Relaxed surfaces of ZnCdI4 (P-43n)

Miller indices refer to the conventional cell with roughly a = 12.4 Å. A slab's termination, or an adsorbate's site, needn't be the most stable one. Unless it was free, the lattice is the bulk crystal's, which may come from another functional.

A (111) slab (12 Cd, 48 I and 12 Zn atoms), relaxed in r2SCAN with the first 24 atoms held:
72
Lattice="17.5548 0 0 8.7774 15.2029 0 0 0 28.7257" pbc="T T F"
Zn 6.583 1.267 11.748
Cd 10.972 1.267 11.748
Cd 4.389 5.068 11.748
Zn 13.166 5.068 11.748
Zn 6.583 8.868 11.748
Cd 10.972 8.868 11.748
I 6.525 1.381 14.369
I 13.096 4.961 14.369
I 17.675 5.056 14.357
I 6.711 8.861 14.369
I 13.096 12.571 14.357
I 21.893 12.779 14.357
I 19.622 8.803 14.451
I 15.368 9.011 14.451
I 17.675 12.591 14.451
I 11.029 1.242 14.565
I 4.339 5.03 14.565
I 10.964 8.931 14.565
Cd 15.36 6.335 15.331
Zn 19.749 6.335 15.331
Zn 13.166 10.135 15.331
Cd 21.944 10.135 15.331
Cd 15.36 13.936 15.331
Zn 19.749 13.936 15.331
I 12.86 1.589 7.207
I 3.723 3.271 7.207
I 9.749 10.343 7.207
I 17.299 2.354 7.627
I 24.421 13.804 7.627
I 10.944 14.247 7.627
Zn 19.047 4.207 8.396
I 18.533 6.613 8.4
I 14.015 11.05 8.4
Zn 11.675 11.807 8.396
I 20.116 12.743 8.4
Zn 21.943 14.392 8.396
Cd 3.351 1.214 9.029
Cd 14.828 2.295 9.029
Cd 8.153 11.694 9.029
I 8.718 0.012 10.74
I 13.185 7.544 10.74
I 4.429 7.647 10.74
I 6.648 3.68 10.763
I 11.044 3.917 10.763
I 8.641 7.605 10.763
I 15.481 4.239 10.909
I 23.697 11.288 10.909
I 13.486 14.879 10.909
I 13.618 0.263 10.984
I 2.196 3.278 10.984
I 10.519 11.662 10.984
I 17.243 2.32 17.178
I 24.479 13.773 17.178
I 10.942 14.313 17.178
I 19.764 6.272 17.963
I 13.104 10.154 17.963
I 19.796 13.981 17.963
I 15.105 6.083 18.137
I 22.289 10.04 18.137
I 15.27 14.283 18.137
Cd 19.171 3.618 18.784
Cd 11.102 11.994 18.784
Cd 22.391 14.794 18.784
Zn 15.719 3.615 18.865
Zn 24.119 11.806 18.865
Zn 12.826 14.985 18.865
I 13.454 2.346 19.302
I 4.082 2.378 19.302
I 8.796 10.479 19.302
I 17.327 3.859 20.953
I 23.104 13.076 20.953
I 12.234 13.471 20.953

A (111) slab (12 Cd, 48 I and 12 Zn atoms), relaxed in r2SCAN with the first 24 atoms held:
72
Lattice="17.5548 0 0 8.7774 15.2029 0 0 0 28.9216" pbc="T T F"
Cd 4.389 0 11.748
Zn 13.166 0 11.748
Zn 2.194 3.801 11.748
Cd 15.36 3.801 11.748
Cd 6.583 11.402 11.748
Zn 10.972 11.402 11.748
I 19.622 3.794 14.369
I 13.236 7.503 14.357
I 21.994 7.711 14.357
I 11.029 11.516 14.369
I 22.013 15.096 14.369
I 17.435 15.192 14.357
I 6.711 3.736 14.451
I 10.964 3.944 14.451
I 8.657 7.524 14.451
I 15.368 3.863 14.565
I 24.08 11.378 14.565
I 13.216 15.165 14.565
Zn 6.583 1.267 15.331
Cd 10.972 1.267 15.331
Cd 4.389 5.068 15.331
Zn 13.166 5.068 15.331
Zn 6.583 8.868 15.331
Cd 10.972 8.868 15.331
I 11.083 1.489 7.045
I 4.525 4.86 7.045
I 10.724 8.854 7.045
I 17.428 5.107 7.245
I 21.973 12.539 7.245
I 13.263 12.76 7.245
I 15.397 8.934 7.292
I 19.674 8.867 7.292
I 17.594 12.605 7.292
Cd 20.039 6.1 8.188
Cd 12.818 10.002 8.188
Cd 19.808 14.304 8.188
Zn 15.955 6.751 8.446
Zn 21.285 10.442 8.446
Zn 15.424 13.213 8.446
I 13.106 2.416 10.75
I 4.317 2.645 10.75
I 14.971 6.45 10.771
I 22.038 9.74 10.771
I 8.909 10.142 10.75
I 15.655 14.215 10.771
I 17.652 2.471 10.853
I 10.869 13.883 10.853
I 24.143 14.052 10.853
I 19.602 6.306 10.985
I 13.215 10.277 10.985
I 19.847 13.823 10.985
I 19.409 8.708 17.163
I 15.392 9.243 17.163
I 17.864 12.455 17.163
I 6.572 1.205 17.963
I 13.225 5.089 17.963
I 6.535 8.909 17.963
I 11.213 1.021 18.138
I 4.055 4.982 18.138
I 11.064 9.2 18.138
Cd 15.235 6.926 18.773
Cd 21.494 9.731 18.773
Cd 15.935 13.749 18.773
Zn 19.77 6.742 18.85
Zn 13.508 9.913 18.85
Zn 19.385 13.751 18.85
I 17.54 5.404 19.268
I 13.465 12.513 19.268
I 21.659 12.488 19.268
I 20.768 8.021 20.943
I 14.117 8.41 20.943
I 17.78 13.975 20.943

A (211) slab (18 Cd, 72 I and 18 Zn atoms), relaxed in r2SCAN with the first 54 atoms held:
108
Lattice="17.5548 0 0 0 21.5002 0 0 0 30.8628" pbc="T T F"
I 4.319 4.401 12.237
I 13.236 15.151 12.237
I 8.897 4.495 12.258
I 8.657 15.245 12.258
I 13.116 4.401 12.445
I 4.439 15.151 12.445
I 15.488 8.078 13.538
I 2.067 18.828 13.538
Cd 6.583 5.375 13.602
Zn 10.972 5.375 13.602
I 10.844 7.996 13.596
Zn 6.583 16.125 13.602
Cd 10.972 16.125 13.602
I 6.711 18.746 13.596
I 2.187 8.078 13.745
I 6.591 8.192 13.665
I 15.368 18.828 13.745
I 10.964 18.942 13.665
I 13.236 0.829 14.762
I 4.439 1.025 14.832
I 4.319 11.58 14.762
I 13.116 11.775 14.832
I 8.657 0.817 14.858
Zn 4.389 8.958 14.869
Cd 13.166 8.958 14.869
I 8.897 11.567 14.858
Cd 4.389 19.708 14.869
Zn 13.166 19.708 14.869
Zn 6.583 1.792 16.136
Cd 10.972 1.792 16.136
I 11.029 4.609 16.112
Cd 6.583 12.542 16.136
Zn 10.972 12.542 16.136
I 6.525 15.359 16.112
I 6.525 4.413 16.25
I 11.029 15.163 16.25
I 4.458 7.984 17.305
I 17.435 8.078 17.325
I 13.096 18.734 17.305
I 0.12 18.828 17.325
I 13.216 7.984 17.513
I 4.339 18.734 17.513
I 6.711 0.911 18.605
I 10.844 11.661 18.605
I 2.067 0.829 18.663
I 15.368 1.025 18.732
Cd 2.194 8.958 18.67
Zn 15.36 8.958 18.67
I 15.488 11.58 18.663
I 2.187 11.775 18.732
Zn 2.194 19.708 18.67
Cd 15.36 19.708 18.67
I 10.964 0.911 18.813
I 6.591 11.661 18.813
I 17.222 0.868 7.211
I 0.333 11.618 7.211
I 12.852 0.973 7.393
I 4.702 11.724 7.393
I 15.446 4.341 8.403
I 2.108 15.091 8.403
Zn 14.949 1.614 8.51
I 6.566 4.333 8.513
Zn 2.606 12.364 8.51
I 10.989 15.083 8.513
I 2.203 4.653 8.561
I 15.351 15.403 8.561
Cd 1.307 2.122 8.989
Cd 16.248 12.872 8.989
I 4.483 7.923 9.587
I 13.072 18.673 9.587
Zn 4.625 5.26 9.746
Zn 12.929 16.01 9.746
I 17.463 8.018 9.829
I 13.27 8.335 9.78
I 0.092 18.768 9.829
I 4.285 19.086 9.78
Cd 13.883 5.695 10.16
Cd 3.671 16.445 10.16
I 15.382 1.005 11.047
I 2.173 11.755 11.047
Cd 2.36 8.92 11.056
Zn 15.476 9.077 11.104
Cd 15.194 19.67 11.056
Zn 2.079 19.827 11.104
I 2.283 0.929 11.29
I 15.271 11.679 11.29
I 0.387 4.505 18.866
I 17.168 15.255 18.866
Cd 4.372 2.026 19.487
Cd 13.183 12.776 19.487
I 13.289 4.286 20.114
I 4.266 15.036 20.114
Zn 13.202 1.582 20.175
Zn 4.353 12.332 20.175
Cd 15.835 5.179 20.717
Cd 1.719 15.929 20.717
Zn 1.704 5.289 20.978
Zn 15.851 16.039 20.978
I 4.182 4.18 21.131
I 15.413 8.008 21.095
I 13.373 14.93 21.131
I 2.142 18.758 21.095
I 2.31 7.807 21.251
I 15.244 18.557 21.251
I 13.101 0.562 22.439
I 4.454 11.312 22.439
I 0.03 4.556 22.883
I 17.525 15.306 22.883

A (310) slab (18 Cd, 72 I and 18 Zn atoms), relaxed in r2SCAN with the first 44 atoms held:
108
Lattice="12.4131 0 0 0 39.2537 0 0 0 26.3392" pbc="T T F"
I 4.699 18.658 11.07
I 10.906 18.747 11.115
I 10.736 8.766 11.182
I 4.529 8.891 11.245
I 4.529 38.213 11.169
I 10.736 38.338 11.231
I 4.699 28.447 11.343
I 10.906 28.357 11.298
I 7.714 15.61 12.086
I 1.606 25.62 12.107
I 7.884 35.353 12.123
Cd 6.207 0.981 12.188
Cd 0 10.795 12.188
I 1.508 15.565 12.176
Zn 0 20.608 12.188
Zn 6.207 30.422 12.188
I 1.677 35.29 12.247
I 7.813 5.886 12.321
I 4.6 32.303 13.064
I 10.807 12.891 13.172
Cd 3.103 17.664 13.17
Cd 9.31 17.664 13.17
I 10.807 22.438 13.168
Zn 3.103 37.291 13.17
Zn 9.31 37.291 13.17
I 4.6 3.026 13.275
I 7.813 29.442 14.018
I 1.677 0.038 14.092
Zn 6.207 4.907 14.151
I 1.606 9.708 14.232
Zn 0 14.72 14.151
I 1.508 19.763 14.163
Cd 0 24.534 14.151
Cd 6.207 34.347 14.151
I 7.884 39.229 14.217
I 7.714 19.718 14.253
I 4.699 6.882 14.996
I 10.906 6.971 15.041
I 4.529 26.437 15.094
I 10.736 36.244 15.108
I 10.906 16.581 15.224
I 10.736 26.562 15.157
I 4.529 36.369 15.17
I 4.699 16.671 15.269
I 10.821 20.742 6.693
I 4.677 0.975 7.083
I 4.52 10.589 7.307
I 10.975 30.411 7.335
I 7.554 27.377 7.927
I 1.511 37.025 7.901
I 7.775 17.6 8.221
I 1.479 7.746 8.263
I 7.798 7.864 8.265
I 1.456 27.293 8.294
Zn 5.69 2.556 8.627
Cd 11.831 22.163 8.648
Cd 5.714 12.509 8.807
Zn 12.043 32.172 8.776
I 4.539 4.874 8.861
Zn 2.873 9.553 9.226
I 10.672 24.675 9.207
Cd 9.074 29.144 9.212
I 4.573 14.872 9.4
I 2.126 31.979 9.477
I 10.774 34.158 9.579
Zn 8.885 9.639 9.684
I 8.369 12.126 9.684
Cd 2.674 29.292 9.694
I 7.75 2.111 10.094
Zn 6.411 16.846 10.144
Cd 0.187 36.479 10.143
I 1.68 11.743 10.16
Cd 6.036 6.716 10.301
I 1.559 21.598 10.312
Zn 12.291 26.374 10.285
I 7.716 31.407 10.31
I 7.716 3.921 16.029
I 1.559 13.73 16.027
Cd 6.036 28.613 16.038
Zn 12.291 8.955 16.055
Zn 6.411 18.483 16.195
I 1.68 23.585 16.18
I 7.75 33.217 16.245
Cd 0.187 38.103 16.197
Cd 2.674 6.036 16.645
I 8.369 23.202 16.655
Zn 8.885 25.689 16.655
I 10.774 1.17 16.761
I 2.126 3.349 16.862
I 4.573 20.456 16.939
Cd 9.074 6.185 17.127
I 10.672 10.653 17.133
Zn 2.873 25.775 17.113
Cd 5.714 22.819 17.532
I 4.539 30.454 17.478
Zn 12.043 3.156 17.563
Cd 11.831 13.165 17.691
Zn 5.69 32.773 17.712
I 1.456 8.035 18.046
I 7.775 17.729 18.119
I 7.798 27.465 18.074
I 1.479 27.582 18.076
I 7.554 7.951 18.412
I 1.511 37.558 18.438
I 10.975 4.917 19.004
I 4.52 24.739 19.033
I 4.677 34.353 19.256
I 10.821 14.586 19.646
